Relaxed structures from a DFT study of Zn on Ga's site at the Ga core of the 90° Shockley partial in GaP (F-43m)

They can include metastable forms and reference structures, such as a clean host or a free molecule. Learned potentials proposed many of the starting structures, and made any amorphous part.

The defect in the dipole's cell (Ga287P288Zn, net moment 1 μB), relaxed in r2SCAN:
576
Lattice="18.8726 -18.9398 0.0166 21.1277 18.9398 -0.0294 0 0 15.4207" pbc="T T T"
Ga 21.848 -15.376 0.014
P 15.073 -13.013 0.011
P 21.75 -13.014 0.009
Ga 17.307 -12.222 0.012
P 10.558 -9.858 0.021
P 17.278 -9.856 0.008
Ga 19.51 -9.072 0.006
P 19.547 -6.707 0.005
P 26.16 -6.717 0.001
Ga 28.376 -5.962 0.02
Ga 8.273 -5.871 0.015
Ga 15.102 -5.905 0.001
Ga 21.775 -5.916 0.002
P 28.438 -3.593 0.015
P 34.833 -3.646 -0.008
P 8.192 -3.505 0.013
P 21.898 -3.55 -0.001
Ga 3.66 -2.753 0.015
Ga 17.496 -2.757 -0.001
P 17.822 -0.407 -0.002
Ga 1.056 0.401 0.015
P 34.079 2.715 0.003
P 20.331 2.761 -0.005
P 13.756 2.915 -0.005
Ga 22.572 3.564 -0.008
Ga 36.306 3.564 -0.012
P 16.054 5.935 0.008
P 22.68 5.924 -0.003
P 29.43 5.866 0.033
Ga 11.688 6.714 0.001
Ga 18.259 6.71 -0.003
Ga 24.92 6.707 0.002
Ga 31.676 6.689 0
P 11.666 9.056 -0.015
P 18.291 9.067 0.002
P 24.956 9.074 -0.001
Ga 13.875 9.811 0.029
Ga 20.499 9.863 -0.006
Ga 27.193 9.869 0.01
P 20.464 12.226 -0.01
P 27.171 12.241 -0.006
Ga 16.048 12.944 -0.006
Ga 22.679 13.02 -0.012
P 22.57 15.381 -0.022
Ga 18.124 16.15 -0.021
P 3.306 -0.399 0.07
Ga 7.645 0.423 0.062
Ga 29.414 3.477 0.088
P 13.851 12.16 0.068
Ga 30.659 -2.893 0.224
Ga 13.5 0.631 0.155
P 31.262 -0.599 0.749
Ga 11.014 0.647 1.47
P 33.328 -0.599 1.641
P 11.768 -3.443 1.8
P 10.534 2.876 1.841
P 16.323 -16.169 1.935
Ga 18.542 -15.37 1.939
P 18.429 -13.012 1.936
P 25.044 -12.979 1.915
Ga 13.914 -12.253 1.94
Ga 20.648 -12.225 1.935
P 13.91 -9.867 1.934
P 20.615 -9.864 1.931
P 27.221 -9.86 1.916
Ga 16.157 -9.071 1.938
Ga 22.83 -9.071 1.931
Ga 29.443 -9.141 1.928
P 29.431 -6.804 1.935
P 16.197 -6.698 1.94
P 22.858 -6.712 1.928
P 9.449 -6.634 1.94
Ga 18.445 -5.915 1.933
Ga 25.075 -5.938 1.926
Ga 11.709 -5.829 1.878
P 25.167 -3.575 1.921
P 4.831 -3.525 1.949
P 18.571 -3.55 1.936
Ga 33.75 -2.922 1.932
Ga 27.381 -2.822 1.936
Ga 14.107 -2.714 1.901
Ga 20.819 -2.749 1.923
P 27.706 -0.461 1.866
P 21.141 -0.395 1.903
Ga 16.796 0.413 1.931
Ga 23.406 0.408 1.855
Ga 37.755 0.412 1.893
P 4.074 2.765 1.923
P 17.018 2.766 1.922
P 23.695 2.76 1.908
Ga 32.837 3.436 1.932
Ga 25.975 3.525 1.917
Ga 6.244 3.614 1.897
Ga 19.238 3.555 1.921
Zn 12.714 3.681 1.932
P 32.793 5.839 1.92
P 19.351 5.915 1.925
P 26.052 5.898 1.924
P 12.757 5.986 1.927
Ga 8.374 6.739 1.876
Ga 14.947 6.714 1.934
Ga 21.571 6.715 1.924
P 14.988 9.061 1.949
P 21.611 9.079 1.924
P 28.333 9.067 1.938
Ga 17.185 9.845 1.931
Ga 23.837 9.874 1.924
P 17.151 12.2 1.931
P 23.813 12.241 1.919
Ga 19.346 13.003 1.919
Ga 26.043 13.048 1.924
P 19.235 15.363 1.906
Ga 21.428 16.17 1.904
P 21.109 18.531 1.905
Ga 9.438 -9.029 1.952
Ga 31.627 -6.058 2.039
Ga 7.065 -2.678 1.978
P 14.565 -0.384 1.978
Ga 4.461 0.412 1.977
Ga 28.308 6.676 1.965
P 6.758 -0.321 2.096
P 30.489 2.657 2.066
P 31.587 -3.717 2.172
Ga 29.859 0.367 2.376
P 11.346 -0.367 3.594
Ga 26.599 0.386 3.744
Ga 34.3 0.388 3.715
Ga 26.119 -9.113 3.847
P 12.815 -6.637 3.837
P 21.893 -3.556 3.848
Ga 24.118 -2.766 3.844
Ga 10.748 -2.662 3.78
P 24.392 -0.408 3.817
P 36.597 -0.414 3.76
Ga 1.077 0.405 3.839
P 34.05 2.737 3.837
P 13.735 2.773 3.818
P 20.339 2.762 3.844
Ga 22.582 3.558 3.838
Ga 36.3 3.552 3.825
Ga 9.47 3.665 3.784
P 22.691 5.924 3.846
P 9.471 6.004 3.8
Ga 11.684 6.749 3.83
Ga 24.931 6.714 3.848
P 24.974 9.089 3.848
P 20.457 12.216 3.846
P 27.219 12.29 3.847
Ga 22.67 13.012 3.843
P 22.555 15.372 3.833
Ga 18.124 16.169 3.825
P 19.649 -16.175 3.865
Ga 21.855 -15.377 3.869
P 15.069 -13.024 3.862
P 21.747 -13.02 3.863
Ga 17.304 -12.23 3.862
Ga 23.952 -12.229 3.857
P 10.559 -9.866 3.874
P 17.28 -9.866 3.86
P 23.91 -9.876 3.856
Ga 19.51 -9.077 3.858
Ga 12.794 -9.029 3.855
P 26.118 -6.772 3.854
P 19.549 -6.714 3.856
Ga 28.337 -6.089 3.861
Ga 15.082 -5.875 3.863
Ga 21.774 -5.917 3.853
Ga 8.336 -5.775 3.875
P 28.329 -3.767 3.85
P 34.84 -3.62 3.876
P 15.176 -3.503 3.87
P 8.355 -3.361 3.878
Ga 3.637 -2.762 3.865
Ga 17.468 -2.739 3.859
P 3.308 -0.403 3.861
P 17.798 -0.389 3.893
Ga 13.546 0.436 3.93
Ga 20.064 0.406 3.852
P 27.073 2.717 3.87
P 7.273 2.893 3.85
Ga 15.928 3.535 3.861
P 16.037 5.901 3.854
P 29.425 5.86 3.918
Ga 18.244 6.689 3.852
Ga 31.677 6.677 3.856
P 11.661 9.087 3.861
P 18.283 9.05 3.854
Ga 13.883 9.802 3.881
Ga 20.491 9.854 3.852
Ga 27.215 9.901 3.858
P 13.869 12.14 3.925
Ga 16.048 12.961 3.864
Ga 29.399 3.47 3.984
Ga 30.445 -2.922 4.102
Ga 7.731 0.591 4.106
P 29.877 -0.613 4.645
Ga 9.942 0.594 5.189
P 27.801 -0.603 5.511
P 33.421 -0.465 5.691
Ga 37.731 0.401 5.7
P 10.526 2.834 5.688
Ga 12.74 3.573 5.745
Ga 8.374 6.735 5.738
P 21.121 18.541 5.733
P 16.301 -16.177 5.785
Ga 18.528 -15.381 5.791
P 18.42 -13.02 5.792
P 25.039 -12.978 5.799
Ga 13.948 -12.215 5.791
Ga 20.642 -12.233 5.791
P 20.607 -9.871 5.788
P 27.22 -9.858 5.778
P 13.927 -9.843 5.779
Ga 16.17 -9.061 5.785
Ga 22.822 -9.079 5.781
Ga 29.435 -9.115 5.803
Ga 9.439 -9.032 5.801
P 29.428 -6.776 5.812
P 16.208 -6.696 5.778
P 22.846 -6.722 5.783
P 9.449 -6.637 5.8
Ga 25.062 -5.962 5.782
Ga 18.453 -5.914 5.781
Ga 11.707 -5.823 5.784
P 4.801 -3.555 5.786
P 18.58 -3.553 5.774
P 25.134 -3.608 5.78
P 11.762 -3.433 5.786
Ga 27.343 -2.912 5.761
Ga 20.826 -2.752 5.776
Ga 33.732 -2.831 5.789
Ga 7.018 -2.697 5.788
Ga 14.086 -2.684 5.826
P 21.144 -0.399 5.774
Ga 4.294 0.4 5.823
Ga 16.686 0.408 5.835
Ga 23.378 0.418 5.759
P 4.059 2.767 5.788
P 17.031 2.758 5.783
P 23.677 2.769 5.774
Ga 19.251 3.547 5.776
Ga 32.92 3.543 5.804
Ga 6.235 3.614 5.795
Ga 25.942 3.552 5.771
P 12.748 5.932 5.758
P 19.354 5.911 5.777
P 26.041 5.918 5.783
P 32.842 5.91 5.781
Ga 14.957 6.689 5.783
Ga 21.575 6.706 5.774
Ga 28.294 6.7 5.819
P 14.977 9.041 5.806
P 21.61 9.07 5.776
P 28.328 9.082 5.793
Ga 17.182 9.826 5.781
Ga 23.835 9.861 5.776
P 17.154 12.181 5.781
P 23.803 12.226 5.77
Ga 19.345 13.006 5.771
Ga 26.029 13.027 5.77
P 19.234 15.371 5.757
Ga 21.43 16.176 5.759
Ga 31.636 -6.045 5.864
P 31.604 -3.702 5.949
P 6.483 -0.382 5.86
P 30.684 2.704 5.926
P 14.4 -0.34 5.955
Ga 31.284 0.409 6.231
P 9.79 -0.375 7.382
Ga 10.402 -2.668 7.621
P 24.542 -0.405 7.626
Ga 26.848 0.391 7.58
Ga 34.537 0.373 7.572
Ga 9.493 3.632 7.627
P 19.637 -16.177 7.722
Ga 21.841 -15.377 7.725
P 15.073 -13.013 7.721
P 21.748 -13.014 7.72
Ga 17.307 -12.222 7.721
Ga 23.945 -12.189 7.713
P 10.559 -9.858 7.731
P 17.278 -9.857 7.717
P 23.921 -9.838 7.712
Ga 12.802 -9.052 7.711
Ga 19.509 -9.071 7.715
Ga 26.137 -9.071 7.702
P 12.844 -6.675 7.69
P 19.546 -6.706 7.713
P 26.158 -6.715 7.712
Ga 28.375 -5.96 7.731
Ga 8.264 -5.877 7.727
Ga 15.104 -5.906 7.711
Ga 21.774 -5.914 7.711
P 28.438 -3.591 7.726
P 34.833 -3.647 7.702
P 8.176 -3.517 7.725
P 15.232 -3.548 7.706
P 21.897 -3.548 7.706
Ga 3.656 -2.754 7.725
Ga 17.5 -2.757 7.708
Ga 24.126 -2.753 7.701
P 17.842 -0.409 7.706
P 36.743 -0.421 7.66
Ga 1.052 0.399 7.727
Ga 20.069 0.406 7.692
P 27.109 2.737 7.674
P 34.079 2.715 7.714
P 7.332 2.778 7.697
P 20.342 2.76 7.705
P 13.816 2.89 7.707
Ga 16.007 3.608 7.708
Ga 22.578 3.564 7.703
Ga 36.306 3.564 7.699
P 22.682 5.924 7.707
P 29.43 5.866 7.743
P 9.462 5.973 7.661
P 16.072 5.95 7.713
Ga 11.676 6.711 7.682
Ga 18.276 6.72 7.707
Ga 24.921 6.706 7.712
Ga 31.676 6.689 7.711
P 11.667 9.051 7.699
P 18.295 9.074 7.712
P 24.955 9.072 7.709
Ga 13.876 9.81 7.734
Ga 20.503 9.867 7.704
Ga 27.19 9.866 7.721
P 20.464 12.229 7.701
P 27.165 12.235 7.705
Ga 16.048 12.943 7.703
Ga 22.679 13.02 7.698
P 22.567 15.381 7.689
Ga 18.125 16.149 7.689
P 3.3 -0.4 7.781
Ga 7.589 0.396 7.765
Ga 29.413 3.477 7.798
P 13.851 12.159 7.778
Ga 30.659 -2.893 7.934
Ga 13.396 0.593 7.941
P 31.262 -0.599 8.46
Ga 11.17 0.592 8.998
P 33.328 -0.599 9.352
P 11.776 -3.429 9.5
P 10.553 2.834 9.537
P 16.321 -16.17 9.646
P 18.428 -13.012 9.647
P 25.041 -12.981 9.626
Ga 20.647 -12.224 9.646
P 13.911 -9.868 9.644
P 20.613 -9.863 9.642
P 27.217 -9.857 9.626
Ga 16.158 -9.074 9.647
Ga 22.827 -9.069 9.641
Ga 29.439 -9.141 9.638
P 29.43 -6.804 9.645
P 16.2 -6.703 9.649
P 22.856 -6.71 9.638
P 9.452 -6.631 9.649
Ga 18.446 -5.917 9.643
Ga 25.073 -5.936 9.636
Ga 11.712 -5.816 9.584
P 18.576 -3.552 9.645
P 25.166 -3.573 9.631
Ga 33.75 -2.923 9.643
Ga 27.379 -2.819 9.646
Ga 14.128 -2.7 9.61
Ga 20.823 -2.749 9.633
P 27.704 -0.458 9.576
P 21.15 -0.396 9.612
Ga 23.412 0.408 9.565
Ga 37.757 0.411 9.606
P 4.069 2.763 9.633
P 17.047 2.761 9.634
P 23.7 2.761 9.62
Ga 32.837 3.435 9.642
Ga 25.978 3.526 9.628
Ga 6.239 3.611 9.601
Ga 19.259 3.558 9.635
Ga 12.717 3.675 9.604
P 32.792 5.839 9.63
P 19.36 5.918 9.635
P 26.054 5.899 9.634
P 12.761 6.001 9.634
Ga 8.368 6.744 9.583
Ga 14.978 6.715 9.641
Ga 21.578 6.717 9.635
P 21.613 9.08 9.634
P 28.335 9.068 9.648
Ga 17.186 9.843 9.641
Ga 23.838 9.874 9.635
P 17.149 12.198 9.641
P 23.811 12.24 9.629
Ga 19.346 13.002 9.63
Ga 26.04 13.046 9.634
P 19.235 15.362 9.617
Ga 21.428 16.169 9.616
P 21.112 18.531 9.622
Ga 18.54 -15.37 9.651
Ga 13.914 -12.254 9.65
Ga 9.44 -9.027 9.662
Ga 31.627 -6.058 9.749
P 4.825 -3.529 9.66
Ga 7.058 -2.685 9.691
P 14.646 -0.387 9.677
Ga 4.449 0.408 9.693
Ga 16.841 0.399 9.653
Ga 28.309 6.677 9.675
P 14.984 9.059 9.659
P 6.735 -0.33 9.815
P 30.488 2.657 9.776
P 31.587 -3.718 9.882
Ga 29.857 0.367 10.086
P 11.327 -0.35 11.225
Ga 34.3 0.388 11.426
P 12.817 -6.636 11.542
Ga 10.758 -2.641 11.478
P 24.392 -0.407 11.53
P 36.596 -0.414 11.471
Ga 26.599 0.387 11.457
P 34.049 2.737 11.548
P 13.744 2.768 11.513
P 7.281 2.887 11.549
Ga 36.299 3.552 11.537
Ga 9.475 3.667 11.477
P 9.465 6.003 11.505
P 22.556 15.372 11.545
Ga 18.124 16.169 11.536
P 19.648 -16.176 11.576
Ga 21.854 -15.378 11.579
P 15.068 -13.024 11.573
P 21.746 -13.021 11.573
Ga 17.304 -12.23 11.573
Ga 23.951 -12.228 11.567
P 10.559 -9.866 11.584
P 17.279 -9.866 11.571
P 23.908 -9.875 11.566
Ga 19.51 -9.077 11.569
Ga 26.117 -9.112 11.559
Ga 12.794 -9.029 11.564
P 26.116 -6.77 11.564
P 19.549 -6.714 11.567
Ga 28.336 -6.088 11.571
Ga 15.085 -5.881 11.572
Ga 21.774 -5.917 11.565
Ga 8.339 -5.772 11.582
P 28.328 -3.766 11.559
P 21.893 -3.555 11.56
P 34.84 -3.621 11.587
P 15.186 -3.513 11.575
P 8.362 -3.359 11.584
Ga 3.639 -2.763 11.578
Ga 24.118 -2.765 11.556
Ga 17.477 -2.744 11.57
P 3.317 -0.403 11.587
P 17.838 -0.397 11.61
Ga 1.082 0.404 11.558
Ga 13.535 0.397 11.573
Ga 20.091 0.405 11.57
P 27.074 2.717 11.582
P 20.352 2.761 11.558
Ga 15.952 3.546 11.553
Ga 22.591 3.56 11.551
P 16.043 5.906 11.568
P 22.694 5.926 11.558
P 29.425 5.86 11.629
Ga 11.673 6.747 11.562
Ga 18.254 6.693 11.562
Ga 24.934 6.716 11.56
Ga 31.678 6.678 11.566
P 11.663 9.083 11.566
P 18.284 9.052 11.565
P 24.976 9.091 11.559
Ga 13.884 9.801 11.595
Ga 20.493 9.855 11.562
Ga 27.217 9.903 11.568
P 13.868 12.139 11.635
P 20.458 12.217 11.557
P 27.221 12.292 11.557
Ga 16.048 12.959 11.575
Ga 22.671 13.012 11.554
Ga 29.399 3.471 11.695
Ga 30.444 -2.922 11.812
Ga 7.733 0.583 11.81
P 29.877 -0.612 12.355
Ga 9.968 0.609 12.85
P 27.801 -0.604 13.222
P 33.42 -0.465 13.401
Ga 37.73 0.402 13.411
P 10.518 2.844 13.388
Ga 12.727 3.579 13.445
P 21.12 18.54 13.446
P 16.302 -16.177 13.496
Ga 18.529 -15.381 13.502
P 18.421 -13.02 13.503
P 25.042 -12.978 13.506
Ga 13.948 -12.215 13.501
Ga 20.642 -12.232 13.502
P 20.607 -9.871 13.499
P 27.221 -9.859 13.486
P 13.927 -9.842 13.489
Ga 16.17 -9.062 13.497
Ga 22.822 -9.079 13.493
Ga 29.436 -9.115 13.512
Ga 9.44 -9.031 13.511
P 29.428 -6.777 13.518
P 16.209 -6.697 13.491
P 22.846 -6.722 13.494
P 9.451 -6.636 13.507
Ga 25.063 -5.963 13.493
Ga 18.453 -5.916 13.494
Ga 11.709 -5.826 13.488
P 4.809 -3.552 13.497
P 18.582 -3.555 13.49
P 25.134 -3.608 13.491
P 11.765 -3.435 13.484
Ga 27.343 -2.913 13.471
Ga 20.828 -2.753 13.49
Ga 33.732 -2.831 13.499
Ga 7.03 -2.701 13.495
Ga 14.088 -2.703 13.523
P 21.152 -0.4 13.497
Ga 4.32 0.404 13.546
Ga 16.706 0.409 13.525
Ga 23.383 0.418 13.477
P 4.064 2.768 13.494
P 17.024 2.758 13.485
P 23.68 2.77 13.489
Ga 19.25 3.547 13.481
Ga 32.919 3.543 13.515
Ga 6.24 3.616 13.494
Ga 25.943 3.553 13.484
P 12.746 5.936 13.475
P 19.352 5.911 13.49
P 26.042 5.919 13.495
P 32.842 5.91 13.492
Ga 8.377 6.734 13.454
Ga 14.956 6.69 13.5
Ga 21.574 6.707 13.485
Ga 28.295 6.701 13.53
P 14.977 9.041 13.519
P 21.61 9.071 13.487
P 28.329 9.083 13.503
Ga 17.182 9.826 13.494
Ga 23.836 9.863 13.486
P 17.154 12.18 13.492
P 23.806 12.228 13.48
Ga 19.345 13.005 13.483
Ga 26.033 13.029 13.479
P 19.234 15.37 13.468
Ga 21.43 16.176 13.471
Ga 31.635 -6.045 13.575
P 6.523 -0.381 13.59
P 14.408 -0.353 13.61
P 30.684 2.704 13.637
P 31.604 -3.702 13.659
Ga 31.283 0.409 13.941
P 9.909 -0.356 15.095
Ga 10.43 -2.676 15.335
P 24.545 -0.406 15.342
Ga 26.85 0.39 15.293
Ga 34.535 0.373 15.282
Ga 9.492 3.634 15.343
P 19.642 -16.175 15.431
Ga 23.948 -12.19 15.423
P 23.923 -9.84 15.422
Ga 12.802 -9.053 15.421
Ga 26.141 -9.073 15.414
P 12.842 -6.675 15.399
P 15.226 -3.544 15.417
Ga 24.128 -2.754 15.413
P 36.74 -0.421 15.37
Ga 20.058 0.407 15.405
P 27.11 2.736 15.386
P 7.328 2.788 15.401
Ga 15.969 3.583 15.405
P 9.47 5.975 15.372
